Relaxed structures from a DFT study of the Σ5 (210)[001] symmetric tilt grain boundary in fcc Cu

They can include metastable forms and reference structures, such as a clean host or a free molecule. Learned potentials proposed many of the starting structures, and made any amorphous part.

The boundary's supercell (Cu182), relaxed in r2SCAN:
182
Lattice="10.727 0 0 3.5757 7.9954 0 0 0 24.6857" pbc="T T T"
Cu 0.891 0.807 0.117
Cu 4.478 0.804 0.119
Cu 8.041 0.787 0.085
Cu 2.698 4.812 0.085
Cu 6.267 4.805 0.107
Cu 9.809 4.798 0.105
Cu 4.493 3.2 0.878
Cu 8.035 3.193 0.875
Cu 11.604 3.186 0.898
Cu 6.261 7.21 0.899
Cu 9.824 7.194 0.864
Cu 13.412 7.191 0.866
Cu 2.685 1.587 1.73
Cu 6.273 1.58 1.682
Cu 9.813 1.575 1.679
Cu 4.488 5.598 1.683
Cu 8.038 5.596 1.692
Cu 11.61 5.583 1.65
Cu 2.687 4.002 2.403
Cu 6.275 3.992 2.495
Cu 9.811 3.978 2.482
Cu 4.469 7.977 2.519
Cu 8.047 7.985 2.525
Cu 11.619 7.952 2.465
Cu 4.515 2.39 3.232
Cu 8.044 2.39 3.246
Cu 11.576 2.383 3.236
Cu 9.831 6.383 3.242
Cu 13.404 6.367 3.24
Cu 6.264 6.414 3.271
Cu 9.783 0.721 4.049
Cu 11.594 4.761 4.041
Cu 6.309 0.726 4.06
Cu 4.492 4.763 4.057
Cu 8.051 4.764 4.084
Cu 2.679 0.764 4.17
Cu 2.679 3.245 4.671
Cu 6.299 3.186 4.948
Cu 9.8 3.194 4.942
Cu 4.441 7.143 4.964
Cu 11.627 7.15 4.953
Cu 8.07 7.156 4.978
Cu 0.744 1.541 5.497
Cu 4.611 1.554 5.496
Cu 8.056 1.574 5.528
Cu 2.669 5.547 5.522
Cu 6.256 5.556 5.525
Cu 9.851 5.573 5.528
Cu 2.675 2.184 6.663
Cu 4.466 3.999 6.663
Cu 8.057 4.025 6.663
Cu 11.614 3.99 6.662
Cu 6.244 7.805 6.664
Cu 9.89 7.979 6.663
Cu 13.361 7.951 6.663
Cu 0.746 1.538 7.829
Cu 4.61 1.552 7.83
Cu 8.057 1.572 7.798
Cu 2.669 5.544 7.804
Cu 6.256 5.554 7.801
Cu 9.851 5.571 7.797
Cu 8.07 7.153 8.348
Cu 6.3 3.184 8.376
Cu 9.8 3.192 8.382
Cu 4.441 7.14 8.362
Cu 11.627 7.147 8.373
Cu 2.68 3.242 8.655
Cu 2.68 0.761 9.156
Cu 8.051 4.762 9.242
Cu 6.309 0.723 9.265
Cu 9.784 0.719 9.277
Cu 4.492 4.761 9.269
Cu 11.594 4.758 9.285
Cu 4.516 2.387 10.094
Cu 8.045 2.387 10.079
Cu 11.576 2.38 10.09
Cu 6.265 6.412 10.055
Cu 9.832 6.381 10.084
Cu 13.404 6.365 10.086
Cu 6.276 3.989 10.83
Cu 9.812 3.976 10.844
Cu 4.47 7.975 10.807
Cu 8.048 7.982 10.801
Cu 2.687 4 10.923
Cu 11.619 7.95 10.861
Cu 2.686 1.585 11.596
Cu 6.274 1.578 11.644
Cu 9.813 1.573 11.647
Cu 4.488 5.596 11.643
Cu 8.039 5.594 11.633
Cu 11.61 5.581 11.675
Cu 4.494 3.197 12.448
Cu 11.605 3.184 12.427
Cu 6.262 7.208 12.427
Cu 8.036 3.191 12.45
Cu 9.824 7.192 12.462
Cu 13.412 7.189 12.46
Cu 0.891 0.805 13.209
Cu 4.479 0.802 13.207
Cu 8.041 0.785 13.241
Cu 2.699 4.81 13.241
Cu 6.267 4.802 13.218
Cu 9.81 4.796 13.221
Cu 2.693 2.413 13.993
Cu 6.264 2.399 14.035
Cu 9.815 2.397 14.025
Cu 4.49 6.42 14.021
Cu 8.03 6.415 14.024
Cu 11.618 6.409 14.073
Cu 11.616 3.994 14.746
Cu 2.684 0.044 14.807
Cu 4.492 4.017 14.824
Cu 8.027 4.003 14.838
Cu 6.256 0.011 14.868
Cu 9.833 0.018 14.862
Cu 0.899 1.628 15.583
Cu 4.471 1.613 15.584
Cu 8.038 1.582 15.614
Cu 2.727 5.613 15.579
Cu 6.258 5.606 15.589
Cu 9.788 5.606 15.575
Cu 2.708 3.234 16.384
Cu 6.252 3.231 16.427
Cu 9.811 3.232 16.4
Cu 4.52 7.274 16.392
Cu 7.994 7.27 16.403
Cu 11.623 7.231 16.513
Cu 11.624 4.75 17.014
Cu 2.676 0.845 17.296
Cu 6.233 0.84 17.321
Cu 9.862 0.853 17.307
Cu 4.503 4.801 17.285
Cu 8.003 4.809 17.291
Cu 9.692 6.441 17.839
Cu 13.558 6.454 17.839
Cu 4.452 2.422 17.871
Cu 8.047 2.44 17.868
Cu 11.634 2.448 17.865
Cu 6.246 6.421 17.871
Cu 0.941 0.045 19.006
Cu 4.413 0.017 19.006
Cu 8.059 0.191 19.007
Cu 2.689 4.005 19.005
Cu 6.246 3.97 19.006
Cu 9.836 3.997 19.006
Cu 11.627 5.812 19.005
Cu 4.452 2.424 20.14
Cu 8.046 2.442 20.144
Cu 11.634 2.451 20.147
Cu 6.246 6.424 20.141
Cu 9.693 6.443 20.173
Cu 13.557 6.457 20.172
Cu 2.676 0.848 20.716
Cu 6.233 0.842 20.691
Cu 9.862 0.855 20.705
Cu 4.502 4.804 20.725
Cu 8.003 4.811 20.719
Cu 11.623 4.753 20.998
Cu 11.623 7.234 21.499
Cu 2.708 3.237 21.628
Cu 6.251 3.234 21.584
Cu 9.811 3.235 21.612
Cu 4.519 7.276 21.62
Cu 7.994 7.272 21.608
Cu 0.899 1.631 22.429
Cu 4.471 1.615 22.427
Cu 8.037 1.584 22.398
Cu 2.726 5.615 22.432
Cu 6.258 5.608 22.422
Cu 9.787 5.608 22.437
Cu 6.255 0.013 23.144
Cu 9.833 0.02 23.149
Cu 2.683 0.046 23.204
Cu 4.491 4.02 23.187
Cu 8.027 4.006 23.173
Cu 11.616 3.996 23.265
Cu 11.617 6.411 23.938
Cu 2.693 2.414 24.018
Cu 6.264 2.402 23.976
Cu 9.814 2.4 23.986
Cu 4.49 6.423 23.99
Cu 8.029 6.418 23.987

The cleaved cell (Cu30), relaxed in r2SCAN:
30
Lattice="3.5757 0 0 -1.7878 3.9977 0 0 0 37.6857" pbc="T T F"
Cu 0.89 1.607 7.216
Cu -0.898 3.19 7.885
Cu 2.678 0.775 8.634
Cu 0.89 2.412 9.49
Cu 0.89 0.008 10.282
Cu 2.678 1.598 11.072
Cu 0.89 3.199 11.877
Cu 0.89 0.805 12.671
Cu -0.898 2.411 13.475
Cu 2.678 0.011 14.276
Cu 0.89 1.597 15.04
Cu -0.898 3.241 15.88
Cu 2.678 0.809 16.766
Cu 0.89 2.399 17.309
Cu -0.898 3.949 18.443
Cu 0.89 2.401 19.576
Cu 2.678 0.811 20.121
Cu -0.898 3.243 21.006
Cu 0.89 1.602 21.846
Cu 2.678 0.015 22.601
Cu -0.898 2.412 23.419
Cu 0.89 0.805 24.218
Cu 0.89 3.208 25
Cu 2.678 1.605 25.812
Cu 0.89 0.001 26.612
Cu 0.89 2.413 27.401
Cu 2.678 0.818 28.196
Cu -0.898 3.181 29.05
Cu 0.89 1.599 29.795
Cu 2.678 0.018 30.47
